Relaxed crystal structures

Sc4O3 (Pm-3m), relaxed in r2SCAN:
{"group": "Pm-3m", "cell": {"a": 4.464}, "sites": [["Sc", "1a", 0, 0, 0], ["Sc", "3c", 0, 0.5, 0.5], ["O", "3d", 0.5, 0, 0]]}

Sc5O4N (R-3m), relaxed in r2SCAN:
{"group": "R-3m", "cell": {"a": 3.152, "c": 38.555}, "sites": [["N", "3a", 0, 0, 0], ["Sc", "6c", 0, 0, 0.1007], ["O", "6c", 0, 0, 0.2001], ["Sc", "6c", 0, 0, 0.3014], ["O", "6c", 0, 0, 0.4009], ["Sc", "3b", 0, 0, 0.5]]}

Sc3O2N (P-3m1), relaxed in r2SCAN:
{"group": "P-3m1", "cell": {"a": 3.157, "c": 7.728}, "sites": [["N", "1a", 0, 0, 0], ["Sc", "2d", "1/3", "2/3", 0.1591], ["O", "2d", "1/3", "2/3", 0.6623], ["Sc", "1b", 0, 0, 0.5]]}

Sc4O3N (R-3m), relaxed in r2SCAN:
{"group": "R-3m", "cell": {"a": 3.151, "c": 30.931}, "sites": [["N", "3a", 0, 0, 0], ["Sc", "6c", 0, 0, 0.1263], ["O", "6c", 0, 0, 0.2489], ["Sc", "6c", 0, 0, 0.373], ["O", "3b", 0, 0, 0.5]]}

Sc6O5N (P-3m1), relaxed in PBEsol:
{"group": "P-3m1", "cell": {"a": 3.128, "c": 15.301}, "sites": [["N", "1a", 0, 0, 0], ["Sc", "2d", "1/3", "2/3", 0.0801], ["O", "2d", "1/3", "2/3", 0.8308], ["Sc", "2c", 0, 0, 0.2529], ["O", "2d", "1/3", "2/3", 0.3337], ["Sc", "2d", "1/3", "2/3", 0.5838], ["O", "1b", 0, 0, 0.5]]}
